Relaxed structures: Pm-3m ScPd3(111) on Fm-3m Au(111)

1 cell of ScPd3(111) on 4 of Au(111), with [1-10] along [10-1]; the film is strained by +3.7% and +3.7% in the plane and −2.5% along its normal. The learned potential PET-MAD placed the film on the substrate, for up to three pairs of terminations. DFT then relaxed up to 6 Å on each side of the interface, with the rest of the substrate held and the rest of the film rigid, and the same atoms of each slab alone.

The interface (20 Au, 18 Pd and 6 Sc atoms), relaxed in r2SCAN+rVV10:
44
Lattice="5.8147 0 0 -2.9074 5.0357 0 0 0 36" pbc="T T F"
Au 0.001 1.676 6.532
Au 2.909 1.676 6.532
Au -1.452 4.194 6.532
Au 1.455 4.194 6.532
Au 1.454 2.514 8.96
Au 4.361 2.514 8.96
Au 0 5.032 8.96
Au 2.908 5.032 8.96
Au 1.454 0.839 11.331
Au 4.361 0.839 11.331
Au 0 3.357 11.331
Au 2.907 3.357 11.331
Au 0.015 1.672 13.686
Au 2.921 1.672 13.687
Au -1.439 4.191 13.687
Au 1.466 4.191 13.666
Au -1.432 2.509 16.041
Au 1.475 2.502 16.066
Au -2.881 5.03 16.065
Au 0.019 5.028 16.074
Pd 4.377 0.835 18.32
Pd 0.015 3.351 18.321
Pd 2.922 3.353 18.316
Sc 1.468 0.833 18.453
Pd 0.003 1.681 20.544
Pd 2.934 1.682 20.54
Pd -1.44 4.177 20.541
Sc 1.467 4.193 20.534
Sc -1.441 2.514 22.762
Pd 1.467 2.514 22.762
Pd -2.894 5.032 22.762
Pd 0.013 5.032 22.762
Sc 1.467 0.836 24.996
Pd 4.374 0.836 24.996
Pd 0.013 3.353 24.996
Pd 2.92 3.353 24.996
Pd 0.014 1.673 27.214
Pd 2.914 1.677 27.214
Pd -1.443 4.198 27.213
Sc 1.457 4.192 27.261
Sc -1.443 2.516 29.298
Pd 1.46 2.55 29.415
Pd 0.039 5.021 29.416
Pd 2.886 5.015 29.413

The strained slab of Pm-3m ScPd3(111) alone (18 Pd and 6 Sc atoms), relaxed in r2SCAN+rVV10:
24
Lattice="5.8147 0 0 -2.9074 5.0357 0 0 0 25.6" pbc="T T F"
Pd 4.362 0.817 7.266
Pd 0.021 3.367 7.266
Pd 2.901 3.362 7.266
Sc 1.453 0.841 7.389
Sc 1.459 4.194 9.432
Pd 0.001 1.678 9.457
Pd 2.913 1.674 9.456
Pd -1.446 4.195 9.456
Sc -1.448 2.515 11.683
Pd 1.459 2.515 11.683
Pd -2.902 5.033 11.683
Pd 0.006 5.033 11.683
Sc 1.459 0.836 13.916
Pd 4.367 0.836 13.916
Pd 0.006 3.354 13.916
Pd 2.913 3.354 13.916
Pd 0.006 1.674 16.134
Pd 2.907 1.678 16.134
Pd -1.451 4.199 16.134
Sc 1.45 4.193 16.181
Sc -1.45 2.517 18.219
Pd 1.453 2.551 18.335
Pd 0.032 5.021 18.337
Pd 2.879 5.015 18.334
